Relaxed structures from a DFT study of interstitial O near the interface of amorphous Al2O3 on amorphous InGa3Zn2O8

They can include metastable forms and reference structures, such as a clean host or a free molecule. Learned potentials proposed many of the starting structures, and made any amorphous part.

A periodic cell (Al104Ga60In20O317Zn40, charge -1, net moment 1 μB), relaxed in HSE06:
541
Lattice="11 11 0 -11 11 0 0 0 25.3497" pbc="T T T"
Ga -2.636 3.942 0.209
O -3.16 9.375 0.223
O 7.845 9.362 0.21
Ga -2.649 14.894 0.202
O 0.267 9.897 0.261
O 0.268 20.887 0.269
In 2.514 3.892 0.422
In 2.54 14.889 0.358
O -5.409 7.18 0.681
O 5.574 7.195 0.655
Zn -3.514 11.323 0.734
Zn 7.489 11.302 0.685
Zn -7.42 11.683 0.698
Zn 3.584 11.685 0.671
Ga -1.439 9.097 0.914
Ga -5.463 16.245 0.932
Ga -1.439 20.088 0.91
Ga 3.448 7.335 0.98
Ga 5.534 16.241 0.955
Ga 3.431 18.317 0.987
O -2.066 5.494 1.129
O 3.678 5.46 1.133
O 3.673 16.449 1.1
O -2.112 16.474 1.124
In -0.036 6.204 1.227
O 1.511 7.721 1.169
O -5.218 14.182 1.226
O 5.763 14.183 1.185
In -0.084 17.178 1.203
O 1.487 18.691 1.191
O -1.952 13.842 1.548
O -2.038 2.856 1.585
Zn -0.09 2.873 1.63
Zn -0.013 13.874 1.622
O 0.313 0.986 1.711
O -7.72 10.09 1.738
O 3.269 10.131 1.749
O 0.345 11.981 1.721
O -8.038 13.302 1.698
O 2.932 13.314 1.67
Zn -9.568 9.683 1.874
Zn 1.423 9.696 1.878
O -2.042 10.549 2.138
O 8.95 10.534 2.136
O 6.256 11.357 2.196
O 0.711 4.479 2.299
O -1.153 7.813 2.307
O -4.741 11.374 2.252
O -1.166 18.788 2.302
O 0.646 15.515 2.371
Ga 6.015 13.107 2.61
Zn -2.724 6.407 2.745
Ga -4.981 13.127 2.7
Zn -2.781 17.383 2.736
O -5.031 5.52 2.787
O -7.085 7.776 2.756
O 3.927 7.826 2.756
O -5.013 16.55 2.75
O -3.766 7.994 3.096
O 7.222 8.003 3.117
Ga -0.73 11.399 3.118
Ga 10.257 11.399 3.107
Zn -2.22 14.673 3.225
Zn -2.325 3.654 3.274
Ga -5.4 7.297 3.376
Ga 5.59 7.29 3.377
Ga -7.151 9.855 3.455
Ga 3.835 9.877 3.459
In -3.727 10.002 3.492
In 7.26 10.011 3.474
Ga -8.15 13.021 3.497
Ga 2.8 13.03 3.459
O 0.355 9.852 3.579
O 0.333 20.841 3.568
O 0.895 6.745 3.848
Zn -6.323 15.567 3.776
Ga -0.33 8.1 3.949
O 7.252 13.444 3.934
O -6.361 13.542 3.937
O -3.64 13.519 3.88
O 4.623 13.555 3.85
Zn 4.75 15.609 3.933
Ga -0.37 19.105 3.933
Ga 1.204 4.821 4.033
O 0.855 17.746 4.044
O -8.133 11.331 4.12
O 2.86 11.366 4.141
Ga 1.187 15.811 4.093
O -1.038 1.836 4.263
O -2.332 5.233 4.28
Zn 2.754 7.137 4.277
O -1.008 12.823 4.29
O -2.273 16.247 4.282
Zn 2.763 18.103 4.276
O -5.591 9.621 4.377
O 5.399 9.747 4.4
O 1.697 2.941 4.551
O 3.022 5.214 4.55
O 1.699 13.944 4.578
O 3.025 16.186 4.596
O -8.057 8.874 4.994
O 2.936 8.909 5.017
O -2.398 10.682 4.96
O 8.603 10.668 4.957
Zn -9.427 10.277 5.053
Zn 1.579 10.337 5.1
O -5.887 7.118 5.185
O 5.12 7.211 5.189
Ga -2.767 12.53 5.185
Ga 8.273 12.511 5.208
O -5.199 15.374 5.388
Ga 5.459 13.447 5.548
O -0.976 8.056 5.635
O 5.887 15.248 5.623
O -1.026 19.093 5.632
O 0.449 4.711 5.762
Ga -5.607 13.595 5.825
O 0.43 15.683 5.847
Zn -0.294 2.869 5.862
Zn -0.319 13.835 5.883
Ga -6.432 8.756 5.984
Ga 4.585 8.829 5.978
O -4.473 12.098 5.952
O 6.602 12.122 6.084
In -3.265 15.832 6.072
In -3.188 4.958 6.184
Zn -0.124 17.467 6.418
O -2.279 2.848 6.491
In 2.367 3.931 6.473
Zn 4.898 5.822 6.471
O -2.293 13.883 6.477
In 2.392 14.84 6.503
Zn 4.789 16.803 6.533
Zn -0.264 6.361 6.569
In -1.859 9.624 6.729
In 9.061 9.598 6.736
O 0.621 10.295 6.715
O -7.259 13.239 6.725
O 4.032 13.439 6.731
O -10.079 10.517 6.782
O -6.479 10.355 6.989
O 4.517 10.41 7.014
O -3.872 9.161 7.256
O 7.084 9.163 7.267
Ga -4.694 10.797 7.259
Zn -8.765 11.895 7.281
O 0.979 2.484 7.41
O -1.817 5.716 7.447
Ga 6.285 10.809 7.382
O 0.973 13.434 7.429
O -1.735 16.628 7.41
O 1.327 7.064 7.483
O 1.279 18.25 7.452
O 3.571 5.095 7.625
O -4.985 14.174 7.629
O -4.457 16.916 7.617
O -4.661 5.882 7.712
O 3.415 16.148 7.673
O -6.709 7.973 7.777
O 4.285 8.004 7.798
Ga 0.882 8.758 7.799
Zn 1.563 11.582 7.777
Ga 0.957 19.978 7.823
O -2.076 11.341 8.062
O 8.891 11.28 8.07
Ga 4.459 12.927 8.431
O -0.86 8.869 8.479
Ga -6.346 13.006 8.461
In 8.1 13.209 8.501
In -3.1 13.289 8.513
O -0.822 20.002 8.5
Zn 2.932 6.652 8.63
Zn 2.822 17.774 8.631
Ga 3.906 9.737 8.706
Ga -7.035 9.757 8.74
O 6.144 12.173 8.683
In 6.225 7.739 8.807
In -4.766 7.767 8.797
O -4.815 11.906 8.759
O 2.085 9.496 8.936
O -7.658 11.721 8.923
O 3.185 11.74 8.917
Ga -5.247 15.637 8.971
O -8.812 9.37 9.07
Ga 5.671 15.789 9.133
Ga 0.454 2.644 9.193
Zn -2.046 5.118 9.247
Ga 0.431 13.707 9.217
O -3.715 3.952 9.283
Zn -2.04 16.123 9.393
O -1.257 3.194 9.496
O -1.278 14.192 9.453
O 5.532 9.666 9.643
O 4.547 14.318 9.625
O -3.622 15.067 9.647
O 0.313 11.858 9.722
O 1.675 3.901 9.826
O -5.515 9.511 9.786
Ga 9.664 10.931 9.773
Ga -1.393 10.994 9.772
O -6.415 14.272 9.782
O 1.676 14.922 9.83
O 0.268 0.885 9.866
O 5.013 6.182 9.868
Ga -1.438 7.911 9.931
O -3.068 18.253 9.913
Ga -1.378 18.947 9.93
O -6.009 6.249 10.001
O -3.123 7.216 9.958
O -0.661 17.296 10.201
O -0.715 6.276 10.275
Zn -9.016 11.055 10.257
Zn 1.961 11.048 10.389
O 8.25 11.994 10.547
Zn -4.703 11.131 10.609
Zn 6.333 11.238 10.562
O -2.756 12.027 10.59
O 2.386 6.884 10.688
O 2.345 17.903 10.718
Ga 3.136 3.315 10.846
Ga 3.145 14.336 10.822
O -1.205 9.497 10.979
O -1.183 20.477 11.018
In 0.883 5.383 11.156
In 0.898 16.412 11.183
O 3.03 9.82 11.365
O -8.015 9.875 11.415
In -1.829 2.599 11.629
Ga 4.343 6.383 11.626
O -8.519 12.759 11.577
O 2.493 12.77 11.563
In -1.873 13.655 11.613
Zn -3.255 17.31 11.726
Ga 4.347 17.424 11.728
Zn -3.231 6.307 11.752
O 0.007 3.544 11.978
O 3.516 4.687 12.048
Ga 2.257 8.309 11.951
O 0.002 14.563 11.952
O 3.544 15.67 12.041
Ga 2.238 19.353 11.952
O -5.634 12.014 12.087
O 5.355 12.048 12.051
O -2.736 4.48 12.158
O -2.646 15.554 12.236
O 6.005 6.99 12.303
O -4.974 6.938 12.412
Zn -7.328 11.239 12.558
Zn 3.714 11.188 12.554
Ga 1.085 1.561 12.817
Ga -1.151 9.098 12.822
O -0.679 12.157 12.84
Ga 1.108 12.577 12.837
O -0.704 1.126 12.857
O -2.515 7.852 12.944
O -2.539 18.855 12.945
Ga -1.155 20.083 12.865
O 3.512 7.466 13.021
O 0.646 8.317 12.965
O 3.487 18.492 13.047
O 0.633 19.311 12.99
O 0.67 5.639 13.263
O 0.665 16.642 13.283
Ga -4.781 12.893 13.406
Ga 6.21 12.887 13.406
Ga -4.277 8.253 13.53
Ga 6.696 8.256 13.5
O 1.997 11.092 13.536
O -9.038 11.1 13.565
O 8.046 13.139 13.617
O -2.941 13.153 13.624
Al 0.079 4.058 13.684
O -4.966 14.707 13.652
O 6.017 14.697 13.663
Al 0.055 15.061 13.667
Al -3.141 4.093 13.832
Zn 4.165 4.199 13.762
O -4.404 10.043 13.792
O 6.55 10.05 13.774
Zn 4.151 15.187 13.775
Al -3.13 15.106 13.863
O 1.297 2.86 14.086
O 1.297 13.887 14.085
Al 0.739 7.049 14.254
Al 0.738 18.052 14.278
O -1.257 10.04 14.397
O 9.733 10.026 14.439
O -1.42 4.048 14.607
Ga -1.528 11.975 14.571
Ga 9.467 11.96 14.588
O -1.412 15.052 14.635
O -3.469 5.611 14.794
Al 3.763 7.5 14.843
O -3.473 16.613 14.819
Al -7.24 7.514 14.872
O 4.239 5.717 15.054
O -5.188 7.626 15.11
O 5.808 7.619 15.086
O -7.602 9.32 15.12
O 3.394 9.309 15.102
O -5.445 12.387 15.118
O 5.535 12.378 15.108
O 4.238 16.724 15.051
Al -8.959 10.494 15.18
Al 2.044 10.492 15.17
O 2.109 6.784 15.275
O -0.642 7.291 15.286
Al -4.492 10.861 15.315
Al 6.494 10.856 15.309
O 2.108 17.788 15.296
O -0.642 18.288 15.314
O 3.335 3.442 15.496
O 3.333 14.447 15.503
Al -5.082 5.805 15.63
Al -5.089 16.802 15.644
Al -2.192 6.5 15.732
Al -2.196 17.502 15.749
O -0.428 1.911 15.906
Al 1.485 2.522 15.851
Al 2.59 5.127 15.894
Al -1.008 9.007 15.885
O -2.892 11.386 15.901
O 8.087 11.391 15.898
O -0.421 12.915 15.902
Al 1.481 13.531 15.856
Al 2.594 16.133 15.907
Al -1.003 20 15.936
O 0.701 9.674 16.044
O 2.332 11.983 16.048
O 0.898 4.285 16.138
O -2.671 8.23 16.096
O -8.662 11.978 16.07
O -2.677 19.226 16.113
O 0.713 20.666 16.06
Al -6.17 13.71 16.171
Al 4.832 13.713 16.167
O 0.906 15.289 16.166
Al -1.101 3.582 16.4
Al -1.098 14.582 16.413
O -5.21 9.822 16.52
O 5.781 9.812 16.512
O -5.123 15.131 16.485
O 5.879 15.135 16.478
Al -4.348 8.233 16.733
Al 6.645 8.229 16.736
Al 4.115 9.371 16.739
Al -6.877 9.384 16.751
O -1.935 5.194 16.932
O -1.94 16.194 16.949
O -2.821 2.882 16.952
O -6.89 7.669 17.009
O 4.114 7.66 17.004
O -2.819 13.88 16.956
O -4.233 6.388 17.173
O -4.247 17.389 17.182
Al -3.599 4.427 17.357
Al -3.602 15.421 17.365
Al -2.928 12.218 17.473
Al 8.067 12.221 17.47
O 2.723 5.32 17.634
O 2.947 10.212 17.629
O 2.732 16.325 17.646
O -8.04 10.213 17.657
O -6.593 12.956 17.668
O 4.408 12.954 17.66
O 1.638 2.541 17.822
Al 1.194 9.629 17.783
O 1.641 13.536 17.822
Al 1.21 20.63 17.792
Al -8.223 12.041 17.933
Al 2.776 12.037 17.923
O -0.702 9.121 18.144
O -0.711 20.118 18.126
O -0.6 3.474 18.226
Al 1.262 4.358 18.231
Al 2.961 6.992 18.155
O 1.501 7.966 18.234
O -0.6 14.47 18.232
Al 1.263 15.359 18.227
Al 2.963 17.998 18.165
O -4.357 11.627 18.332
O 6.64 11.622 18.325
O 1.499 18.967 18.25
O -4.061 8.549 18.462
O 6.931 8.546 18.466
O -1.537 11.821 18.488
O 9.463 11.825 18.482
Al 0.026 1.817 18.561
O 0.211 5.753 18.575
O -10.019 11.209 18.611
O 0.984 11.209 18.607
Al 0.027 12.814 18.561
O 0.208 16.75 18.581
Al -3.653 6.846 18.929
Al -3.657 17.844 18.935
Al -1.433 5.073 18.956
Al -0.153 7.45 18.957
Al -1.437 16.071 18.962
Al -0.155 18.446 18.964
O -3.397 4.791 19.078
O -1.912 6.875 19.089
O -3.402 15.788 19.085
O -1.915 17.874 19.101
Al -5.76 12.559 19.213
Al 5.243 12.555 19.204
Al 9.567 10.261 19.344
Al -4.521 10.073 19.388
Al 6.478 10.069 19.392
Al -1.441 10.257 19.352
O 4.814 9.366 19.638
O -6.176 9.365 19.654
O -7.491 11.939 19.674
O 3.514 11.934 19.661
O 3.563 6.82 19.785
O 3.566 17.828 19.794
O 1.954 4.27 20.037
O 1.956 15.27 20.034
O 6.055 6.448 20.094
O -4.939 6.452 20.09
O -4.944 13.917 20.136
O 6.066 13.917 20.123
O -2.939 10.082 20.227
O 8.07 10.088 20.216
O 0.56 1.895 20.279
O 0.559 12.894 20.276
Al -9.924 11.153 20.494
Al 1.068 11.152 20.491
Al -4.769 15.706 20.518
Al 6.242 15.709 20.512
Al -5.995 7.842 20.647
Al 5 7.843 20.631
O -8.804 9.749 20.598
O 2.188 9.749 20.591
O -5.177 11.471 20.625
O 5.833 11.471 20.618
O -1.127 4.715 20.679
O 0.283 7.5 20.676
Al -7.127 10.473 20.681
Al 3.864 10.467 20.668
O -1.128 15.705 20.684
O 0.282 18.497 20.683
Al 3.025 5.494 20.794
O -0.477 10.332 20.791
Al 3.027 16.494 20.79
O -0.469 21.327 20.786
Al 1.4 3.064 21.22
Al 1.405 14.061 21.212
O 4.447 4.594 21.378
O 4.455 15.594 21.361
Al 0.143 5.832 21.529
Al 1.82 8.152 21.528
Al -4.347 12.829 21.487
Al 6.676 12.828 21.467
Al 0.146 16.823 21.532
Al 1.825 19.149 21.532
O -4.655 8.597 21.612
O 6.348 8.611 21.581
O 1.902 6.259 21.916
O -7.317 8.23 21.891
O 3.683 8.232 21.876
Al -3.301 9.582 21.891
Al 7.707 9.584 21.877
O 1.906 17.255 21.918
O -3.73 4.883 22.029
O -2.672 13.346 21.979
O 8.345 13.354 21.973
O -3.733 15.877 22.027
Al -2.04 4.231 22.143
Al -2.051 15.212 22.137
O 2.769 13.447 22.228
O -8.24 13.456 22.248
O -9.901 11.384 22.292
O 1.096 11.388 22.288
O 0.512 4.005 22.385
O 0.528 15.002 22.385
O -6.993 10.952 22.484
O 4.007 10.95 22.466
Al -0.289 10.174 22.598
Al 4.223 14.377 22.623
Al -0.283 21.168 22.594
O -1.819 9.061 22.723
Al -6.791 14.39 22.658
O -1.816 20.056 22.715
O -1.127 6.04 22.764
O 7.204 11.102 22.844
O 5.712 13.445 22.829
O -1.119 17.032 22.771
O -3.808 11.101 22.861
O -5.305 13.449 22.852
O 0.899 8.82 23.033
Al -8.433 11.833 23.045
Al 2.569 11.829 23.032
O 0.898 19.813 23.04
Al -4.357 5.775 23.435
O -5.925 6.4 23.397
O 5.079 6.406 23.386
Al -4.359 16.767 23.431
Al -1.677 7.476 23.542
Al -6.718 7.917 23.487
Al 4.285 7.923 23.472
Al -5.54 10.817 23.527
Al 5.466 10.823 23.498
Al -2.485 12.36 23.469
Al 8.526 12.362 23.457
Al -1.678 18.471 23.531
O -1.674 3.78 23.935
O -0.979 11.482 23.872
O 10.024 11.473 23.871
O -1.676 14.764 23.924
O -3.349 7.116 24.03
Al 0.087 14.966 24.047
O -3.35 18.11 24.018
Al 0.094 3.981 24.055
O -5.554 9.153 24.142
O 5.458 9.161 24.114
O -6.908 14.478 24.422
O 4.109 14.473 24.383
O 2.96 8.026 24.63
O 2.948 19.011 24.643
O 2.161 11.55 24.687
O -8.844 11.559 24.701
O -4.314 4.587 24.821
Al 1.126 8.39 24.773
Al -5.253 13.596 24.787
Al 5.766 13.596 24.751
O -4.328 15.576 24.814
Al 1.119 19.377 24.781
O -5.824 11.857 24.924
O 5.176 11.863 24.896
O -3.428 12.922 24.872
O 7.577 12.91 24.855
O 0.562 2.597 25.049
O 0.969 5.158 25.007
O -0.667 7.71 24.983
Al 6.638 8.197 25.027
O 0.589 13.589 25.034
O 0.953 16.14 25.017
O -0.676 18.702 24.982
Al -4.359 8.197 25.051
Al 0.437 0.752 25.203
Al 0.443 11.746 25.202
